Relaxed structures: amorphous SiO2/HfO2 with an oxide layer of 50% Eu and 50% Lu

Each slab has the added oxide between SiO2 below and HfO2 above. Learned potentials melted, quenched and relaxed it. DFT then relaxed only its middle, for up to 12 steps.

A slab (Eu4Hf24Lu4O108Si24), relaxed in r2SCAN:
164
Lattice="10.5 0 0 0 10.5 0 0 0 29" pbc="T T F"
O 4.651 5.591 5.138
O 7.371 4.934 5.166
O 1.428 1.684 5.413
O 9.384 2.866 5.408
O 2.756 3.813 5.374
O 6.246 7.569 5.352
O 9.777 0.232 5.677
Si 6.162 5.963 5.655
O 4.251 1.66 5.84
Si 10.389 1.69 5.981
O 6.855 2.518 6.018
Si 8.045 3.649 5.994
Si 3.29 5.213 5.957
O 2.093 6.323 5.969
O 6.211 10.37 5.979
Si 2.782 2.344 6.062
O 8.3 8.687 6.126
O 0.492 8.458 6.316
Si 6.706 8.83 6.298
Si 5.757 1.38 6.453
Si 9.676 9.382 6.561
Si 1.117 7.121 7.007
O 6.214 5.723 7.26
O 8.59 4.231 7.434
O 3.717 4.89 7.487
O 10.267 6.33 7.493
O 10.495 1.789 7.613
O 2.528 2.356 7.681
O 6.161 8.542 7.795
O 5.701 1.542 8.066
O 9.468 9.701 8.132
O 0.676 4.146 8.298
Si 9.78 4.975 8.259
Si 5.046 5.304 8.292
O 2.06 7.514 8.278
Si 1.121 2.605 8.454
O 1.36 10.005 9.006
Si 5.364 8.148 9.14
O 5.389 3.957 9.167
O 4.801 6.615 9.191
O 3.977 9.053 9.234
Si 2.386 8.73 9.307
Si 10.215 10.243 9.421
Si 5.464 2.347 9.457
O 9.175 5.655 9.561
O 9.36 1.055 9.889
O 1.502 2.322 10.025
O 4.122 1.815 10.277
O 6.795 1.999 10.339
O 6.398 8.276 10.358
O 8.993 3.451 10.7
Si 8.363 1.976 10.786
O 10.213 9.389 10.793
O 2.104 8.318 10.935
Si 2.657 1.743 11.048
Si 8.728 5.038 10.974
O 7.278 5.449 11.422
O 2.014 0.282 11.495
Si 1.077 9.455 11.681
O 9.876 5.597 12.011
Si 6.291 8.445 11.983
O 5.774 9.929 12.149
O 8.431 1.553 12.356
O 2.112 5.455 12.405
O 2.953 2.304 12.559
O 5.174 7.324 12.58
O 7.635 8.005 12.835
Lu 3.08 7.287 12.858
Si 0.627 5.33 12.984
O 0.628 9.023 13.132
Lu 6.885 5.978 13.387
Eu 4.678 0.583 13.508
O 7.715 3.901 13.615
Si 7.886 2.278 13.704
O 0.291 3.996 13.879
O 3.1 9.312 13.86
O 0.6 6.532 14.114
O 6.538 1.58 14.223
Lu 9.418 8.12 14.157
Eu 2.024 2.696 14.573
O 8.54 6.182 14.76
O 8.914 2.158 14.983
O 3.267 6.979 15.006
Si 2.096 9.52 15.142
O 5.731 9.623 15.082
Hf 9.05 4.295 15.23
O 1.439 0.509 15.303
O 3.884 1.761 15.416
O 5.946 6.449 15.362
O 8.847 9.451 15.672
Hf 4.816 8.104 15.81
O 0.997 8.436 15.753
Hf 1.596 6.262 15.883
Eu 7.285 0.439 16.088
O 2.549 4.511 16.055
O 3.242 9.446 16.405
O 10.454 5.011 16.546
O 7.604 4.197 16.563
Hf 3.565 0.924 17.112
Hf 6.838 5.896 17.052
Eu 10.454 10.014 17.234
O 5.631 7.761 17.59
O 5.379 0.359 17.763
O 8.719 0.774 17.881
O 1.829 6.535 17.915
O 1.708 0.751 18.004
O 8.596 6.576 18.024
Lu 3.236 4.645 18.116
O 5.273 5.368 18.217
O 3.483 2.601 18.282
Hf 10.227 4.993 18.55
O 8.965 3.629 19.023
O 1.321 3.85 19.017
O 0.063 8.638 19.108
Hf 5.235 7.047 19.509
O 3.769 8.625 19.499
Hf 8.703 1.792 19.565
Hf 1.931 1.964 19.559
Hf 1.867 7.66 19.605
Hf 5.335 10.247 19.626
Hf 8.559 7.695 19.672
O 6.802 8.769 19.663
O 3.404 6.127 20.029
O 3.571 0.775 20.13
O 6.938 0.929 20.122
O 0.037 1.17 20.08
O 7.069 6.298 20.126
O 10.498 6.289 20.085
O 1.767 2.202 21.73
O 5.262 2.2 21.724
O 8.771 2.203 21.722
O 1.768 7.45 21.727
O 5.265 7.451 21.727
O 8.768 7.454 21.724
O 1.766 4.928 21.92
O 5.263 4.929 21.916
O 8.764 4.931 21.917
O 1.768 10.177 21.918
O 5.264 10.179 21.922
O 8.767 10.183 21.919
Hf 0.018 0.799 22.211
Hf 3.515 0.797 22.216
Hf 7.015 0.796 22.209
Hf 0.014 6.048 22.21
Hf 3.514 6.049 22.212
Hf 7.014 6.048 22.21
Hf 1.765 3.464 23.312
Hf 5.263 3.463 23.305
Hf 8.765 3.462 23.305
Hf 1.765 8.713 23.31
Hf 5.265 8.712 23.311
Hf 8.766 8.715 23.307
O 0.015 2.174 23.682
O 3.516 2.174 23.684
O 7.016 2.173 23.675
O 0.013 4.614 23.736
O 3.515 4.615 23.738
O 7.012 4.613 23.732
O 0.016 7.425 23.678
O 3.515 7.423 23.682
O 7.017 7.424 23.679
O 0.016 9.866 23.736
O 3.514 9.864 23.742
O 7.016 9.864 23.735

A slab (Eu4Hf24Lu4O108Si24), relaxed in r2SCAN:
164
Lattice="10.5 0 0 0 10.5 0 0 0 30" pbc="T T F"
O 0.847 8.879 5.498
O 0.932 1.259 5.714
O 0.265 6.257 5.825
O 2.784 7.264 5.841
Si 1.23 7.497 6.268
Si 0.783 10.255 6.349
O 1.045 3.868 6.419
O 8.918 4.305 6.487
O 5.348 8.243 6.451
O 4.71 5.647 6.578
Si 10.377 4.962 6.732
Si 4.135 7.156 6.697
Si 1.398 2.364 6.843
O 9.794 10.191 6.946
O 8.168 1.87 7.069
O 2.973 2.084 7.145
O 4.761 0.127 7.235
O 6.418 3.913 7.265
Si 7.937 3.423 7.442
O 2.071 10.156 7.368
Si 5.804 9.42 7.519
O 7.31 9.97 7.45
Si 8.584 0.428 7.693
Si 3.33 0.616 7.774
Si 5.347 4.935 7.894
O 1.03 7.616 7.898
O 0.608 2.029 8.224
O 10.328 5.417 8.294
O 3.703 7.353 8.256
O 4.253 4.157 8.803
O 5.888 6.121 8.916
O 8.192 3.64 9.016
O 5.713 8.797 9.022
Si 0.256 6.779 9.063
O 9.165 0.664 9.214
Si 4.938 7.411 9.313
O 3.46 0.611 9.382
Si 10.494 1.49 9.623
O 1.656 6.64 9.923
Si 3.693 3.615 10.236
O 2.423 2.631 10.315
O 9.681 7.028 10.26
O 0.976 0.511 10.385
O 9.994 2.674 10.643
Si 8.541 3.409 10.564
Si 2.534 0.843 10.745
O 4.555 7.522 10.857
O 4.904 2.87 11.013
O 3.21 4.886 11.182
O 7.397 2.539 11.276
O 8.657 4.817 11.328
Si 2.095 6.041 11.322
O 2.746 9.608 11.307
Si 9.66 6.036 11.608
O 0.683 5.329 11.84
Si 3.605 8.375 11.857
Si 5.995 2.228 12.009
O 5.86 0.643 12.336
O 2.649 1.34 12.352
O 2.609 7.164 12.378
O 9.941 0.068 12.855
Eu 1.46 3.327 13.011
O 9.315 6.778 12.955
O 4.411 8.988 13.13
O 5.879 3.066 13.422
Si 5.713 9.963 13.482
Lu 9.088 8.786 13.554
O 7.03 9.081 13.699
Eu 1.717 10.289 13.689
O 8.248 1.819 14.008
O 3.297 3.847 14.063
O 0.706 8.334 14.098
Si 9.639 1 14.191
O 0.569 1.789 14.362
Si 4.805 3.686 14.484
O 0.99 4.892 14.701
O 5.316 0.236 14.874
Hf 0.298 6.696 15.066
O 5.448 4.981 15.204
O 9.472 10.263 15.281
O 2.675 0.543 15.543
O 4.801 2.484 15.681
O 8.942 7.057 15.723
Lu 7.086 2.125 15.781
Si 4.209 0.906 15.869
Eu 2.783 4.891 16.227
Lu 7.149 5.92 16.382
O 1.557 6.892 16.547
O 7.109 0.466 16.908
Eu 8.361 9.097 16.871
O 7.36 3.783 16.957
O 6.591 7.738 17.065
O 4.29 0.533 17.412
O 2.332 3.102 17.446
Lu 1.98 0.852 17.886
O 10.023 8.551 18.297
O 2.55 5.607 18.444
O 7.747 5.815 18.515
O 2.151 9.223 18.463
O 0.207 2.175 18.619
O 0.01 5.548 18.598
O 5.285 5.587 18.584
Hf 1.27 7.378 18.62
Hf 6.097 0.427 18.65
O 5.264 2.4 18.65
Hf 6.61 3.911 18.932
Hf 1.229 3.971 18.937
O 5.05 9.058 18.864
Hf 6.442 7.478 19.093
O 7.567 9.429 19.057
O 7.617 1.718 19.243
O 2.707 0.794 19.839
Hf 3.533 9.306 20.046
Hf 9.306 2.16 20.122
Hf 3.889 5.678 20.074
Hf 9.115 5.686 20.098
Hf 9.232 8.986 20.137
Hf 4.007 2.252 20.21
O 2.695 7.415 20.16
O 2.727 3.854 20.26
O 8.086 3.954 20.255
O 0.034 7.387 20.54
O 7.966 7.368 20.457
O 10.082 0.307 20.587
O 5.149 0.475 20.597
O 0.007 3.899 20.63
O 5.266 3.969 20.646
O 5.184 7.207 20.669
O 3.975 2.147 22.254
O 9.222 2.145 22.251
O 3.97 5.638 22.256
O 9.219 5.638 22.258
O 3.973 9.137 22.258
O 9.222 9.135 22.256
O 6.499 2.14 22.446
O 1.248 2.141 22.451
O 1.245 5.64 22.46
O 6.496 5.639 22.453
O 1.247 9.137 22.454
O 6.497 9.138 22.451
Hf 0.136 0.39 22.738
Hf 5.385 0.39 22.74
Hf 0.132 3.889 22.743
Hf 5.382 3.889 22.739
Hf 0.133 7.389 22.746
Hf 5.382 7.387 22.74
Hf 2.72 2.14 23.838
Hf 7.97 2.14 23.835
Hf 2.719 5.638 23.843
Hf 7.968 5.638 23.841
Hf 2.718 9.138 23.841
Hf 7.968 9.138 23.839
O 4.013 0.391 24.21
O 9.261 0.392 24.205
O 4.011 3.889 24.213
O 9.261 3.888 24.215
O 4.01 7.388 24.211
O 9.26 7.389 24.216
O 1.573 0.39 24.264
O 6.822 0.391 24.264
O 1.57 3.888 24.27
O 6.82 3.888 24.264
O 1.57 7.391 24.274
O 6.819 7.39 24.267
